Relaxed structures from a DFT study of pyridine adsorbed on fluorinated β-Ga2O3(010), with 2.9 terminal F and 8.7 bridging F per nm²

They can include metastable forms and reference structures, such as a clean host or a free molecule. Learned potentials proposed many of the starting structures, and made any amorphous part.

A slab (C5F32Ga48H5NO56), relaxed in r2SCAN+rVV10 with the first 48 atoms held:
147
Lattice="11.595 0 0 -2.9132 11.8541 0 0 0 31" pbc="T T F"
F 0.421 1.846 5.002
F 6.207 1.847 5.006
F 2.45 10.017 5.001
F 8.243 10.016 5
F 1.438 5.93 5.186
F 7.235 5.929 5.186
F 4.337 5.929 5.371
F 10.134 5.93 5.371
Ga 0.072 5.023 6.224
Ga 5.868 5.022 6.224
Ga 2.802 6.839 6.224
Ga 8.6 6.838 6.224
F 1.545 0.019 6.572
F 7.342 0.02 6.572
Ga 1.179 1.976 6.566
Ga 6.975 1.976 6.567
O 1.456 3.825 6.609
F 4.438 3.794 6.647
O 7.253 3.825 6.608
F 10.237 3.793 6.646
O 1.418 8.035 6.608
O 7.216 8.034 6.609
F -1.565 8.067 6.646
F 4.232 8.066 6.645
Ga 1.692 9.885 6.566
Ga 7.489 9.884 6.566
F 1.327 11.842 6.574
F 7.125 11.844 6.573
O 0.003 5.939 7.832
O 2.871 5.923 7.832
O 5.801 5.938 7.832
O 8.669 5.922 7.832
O 2.711 2.022 7.922
O 8.508 2.022 7.923
Ga 2.882 4.02 7.894
Ga 8.68 4.019 7.893
Ga -0.009 7.841 7.893
Ga 5.79 7.84 7.894
O 0.161 9.838 7.921
O 5.959 9.839 7.92
Ga 4.268 1.071 8.055
Ga 10.066 1.071 8.054
O 0.104 1.823 8.086
O 5.9 1.823 8.087
O 2.77 10.037 8.085
O 8.567 10.038 8.085
Ga -1.396 10.79 8.053
Ga 4.402 10.79 8.053
Ga -0.035 4.849 9.32
Ga 5.764 4.843 9.317
Ga 2.906 7.018 9.314
Ga 8.714 7.011 9.321
O 4.157 3.968 9.375
O 9.957 3.967 9.375
O -1.281 7.9 9.375
O 4.514 7.893 9.374
O 1.54 3.848 9.47
O 7.333 3.84 9.471
O 1.34 8.026 9.471
O 7.135 8.004 9.465
O 4.264 0.083 9.618
O 10.067 0.056 9.584
Ga 1.345 1.86 9.563
Ga 7.13 1.851 9.564
Ga 1.527 10.024 9.568
Ga 7.329 9.998 9.555
O -1.396 11.805 9.58
O 4.415 11.796 9.584
Ga 2.985 4.08 10.89
Ga 8.782 4.066 10.892
O 0.056 5.884 10.851
O 5.861 5.856 10.862
O 2.812 5.996 10.854
O 8.609 5.979 10.854
Ga -0.102 7.806 10.894
Ga 5.695 7.77 10.884
O 2.792 2.084 11.004
O 8.592 2.08 10.98
O 0.085 9.8 10.988
O 5.886 9.764 10.978
Ga 10.164 1.078 11.122
O 5.971 1.94 11.09
O 0.168 1.971 11.079
O 2.685 9.942 11.094
O 8.507 9.882 11.068
Ga -1.493 10.782 11.116
Ga 4.316 10.771 11.122
Ga 4.36 1.067 11.21
O 4.208 4.111 12.386
O 10.012 4.118 12.386
Ga 5.85 4.839 12.391
Ga 0.042 4.883 12.383
Ga 2.809 7.04 12.367
Ga 8.619 6.984 12.388
O -1.351 7.742 12.366
O 4.464 7.735 12.362
O 1.597 3.935 12.507
O 7.414 3.904 12.525
O 7.061 7.927 12.515
O 1.242 7.961 12.505
Ga 7.232 9.931 12.541
O 1.45 0.013 12.605
Ga 1.445 1.918 12.56
Ga 7.255 1.879 12.555
Ga 1.436 9.997 12.604
O 4.395 11.834 12.616
O 7.232 11.835 12.605
O 4.332 0.056 12.777
F 3.003 9.651 13.749
F 5.745 2.125 13.787
O 8.676 2.092 13.839
F -0.119 2.157 13.82
F 2.745 5.97 13.846
O -0.006 9.741 13.837
F 8.774 9.693 13.805
O 2.804 2.156 13.885
Ga 8.907 3.95 13.881
Ga 3.073 4.005 13.867
F 0.07 5.932 13.888
F 5.893 5.912 13.882
F 8.59 5.923 13.881
Ga -0.263 7.899 13.875
Ga 5.547 7.868 13.875
O 5.844 9.713 13.853
Ga 10.071 0.898 14.209
Ga -1.408 10.925 14.195
Ga 4.476 10.893 14.22
Ga 4.224 1.024 14.422
F 8.672 11.851 15.07
F 3.134 11.693 15.156
F -0.17 11.807 15.286
F 5.891 11.833 15.274
F 3.704 4.276 15.479
F 4.851 7.74 15.473
F -0.966 7.757 15.47
F 9.42 4.081 15.551
H 6.586 1.961 15.955
N 4.55 1.756 16.252
C 5.772 2.169 16.632
H 2.536 1.671 16.682
C 3.498 1.994 17.051
C 5.976 2.829 17.827
H 6.974 3.158 18.081
C 3.636 2.631 18.268
C 4.893 3.063 18.662
H 2.76 2.803 18.877
H 5.026 3.584 19.602

A slab (C5F32Ga48H5NO56), relaxed in r2SCAN+rVV10 with the first 48 atoms held:
147
Lattice="11.595 0 0 -2.9132 11.8541 0 0 0 31" pbc="T T F"
F 0.421 1.846 5.002
F 6.207 1.847 5.006
F 2.45 10.017 5.001
F 8.243 10.016 5
F 1.438 5.93 5.186
F 7.235 5.929 5.186
F 4.337 5.929 5.371
F 10.134 5.93 5.371
Ga 0.072 5.023 6.224
Ga 5.868 5.022 6.224
Ga 2.802 6.839 6.224
Ga 8.6 6.838 6.224
F 1.545 0.019 6.572
F 7.342 0.02 6.572
Ga 1.179 1.976 6.566
Ga 6.975 1.976 6.567
O 1.456 3.825 6.609
F 4.438 3.794 6.647
O 7.253 3.825 6.608
F 10.237 3.793 6.646
O 1.418 8.035 6.608
O 7.216 8.034 6.609
F -1.565 8.067 6.646
F 4.232 8.066 6.645
Ga 1.692 9.885 6.566
Ga 7.489 9.884 6.566
F 1.327 11.842 6.574
F 7.125 11.844 6.573
O 0.003 5.939 7.832
O 2.871 5.923 7.832
O 5.801 5.938 7.832
O 8.669 5.922 7.832
O 2.711 2.022 7.922
O 8.508 2.022 7.923
Ga 2.882 4.02 7.894
Ga 8.68 4.019 7.893
Ga -0.009 7.841 7.893
Ga 5.79 7.84 7.894
O 0.161 9.838 7.921
O 5.959 9.839 7.92
Ga 4.268 1.071 8.055
Ga 10.066 1.071 8.054
O 0.104 1.823 8.086
O 5.9 1.823 8.087
O 2.77 10.037 8.085
O 8.567 10.038 8.085
Ga -1.396 10.79 8.053
Ga 4.402 10.79 8.053
Ga -0.035 4.849 9.32
Ga 5.764 4.843 9.317
Ga 2.906 7.018 9.314
Ga 8.714 7.011 9.321
O 4.157 3.968 9.375
O 9.957 3.967 9.375
O -1.282 7.9 9.375
O 4.514 7.893 9.374
O 1.54 3.849 9.47
O 7.334 3.841 9.471
O 1.339 8.027 9.471
O 7.135 8.004 9.465
O 4.264 0.083 9.618
O 10.067 0.056 9.584
Ga 1.345 1.86 9.563
Ga 7.13 1.851 9.564
Ga 1.527 10.024 9.568
Ga 7.329 9.998 9.556
O -1.396 11.806 9.58
O 4.415 11.796 9.584
Ga 2.984 4.08 10.889
Ga 8.781 4.067 10.892
O 0.056 5.885 10.851
O 5.861 5.857 10.862
O 2.811 5.997 10.853
O 8.609 5.979 10.854
Ga -0.103 7.807 10.894
Ga 5.695 7.771 10.884
O 2.792 2.084 11.004
O 8.592 2.08 10.98
O 0.085 9.801 10.988
O 5.886 9.764 10.978
Ga 10.164 1.078 11.122
O 5.971 1.941 11.089
O 0.168 1.971 11.079
O 2.684 9.942 11.095
O 8.507 9.882 11.068
Ga -1.494 10.782 11.117
Ga 4.316 10.771 11.123
Ga 4.36 1.067 11.209
O 4.208 4.113 12.385
O 10.011 4.119 12.387
Ga 5.849 4.84 12.391
Ga 0.041 4.883 12.383
Ga 2.808 7.041 12.365
Ga 8.619 6.984 12.387
O -1.351 7.743 12.366
O 4.463 7.737 12.362
O 1.596 3.936 12.506
O 7.414 3.905 12.524
O 7.06 7.928 12.515
O 1.242 7.962 12.505
Ga 7.231 9.932 12.541
O 1.449 0.014 12.605
Ga 1.444 1.919 12.56
Ga 7.255 1.879 12.554
Ga 1.436 9.998 12.604
O 4.395 11.834 12.616
O 7.232 11.835 12.605
O 4.331 0.056 12.777
F 5.743 2.126 13.782
O 8.675 2.093 13.839
F -0.12 2.158 13.82
F 2.741 5.972 13.845
O -0.006 9.742 13.838
F 3.002 9.654 13.751
F 8.774 9.694 13.805
O 2.803 2.157 13.885
Ga 3.071 4.007 13.865
Ga 8.905 3.95 13.881
F 0.069 5.933 13.888
F 5.893 5.913 13.882
F 8.59 5.924 13.881
Ga -0.263 7.9 13.875
Ga 5.546 7.869 13.875
O 5.843 9.714 13.853
Ga 10.071 0.899 14.209
Ga -1.408 10.928 14.196
Ga 4.476 10.895 14.22
Ga 4.223 1.025 14.422
F 11.586 -0.001 15.07
F 3.134 11.698 15.156
F -0.167 11.809 15.287
F 5.892 11.833 15.274
F 3.708 4.285 15.474
F 4.851 7.74 15.473
F -0.965 7.757 15.47
F 9.409 4.082 15.553
H 6.587 1.982 15.941
N 4.553 1.768 16.247
C 5.773 2.199 16.615
H 2.541 1.674 16.687
C 3.501 2.013 17.045
C 5.974 2.889 17.793
H 6.97 3.232 18.036
C 3.638 2.678 18.247
C 4.891 3.134 18.625
H 2.763 2.856 18.855
H 5.022 3.68 19.55
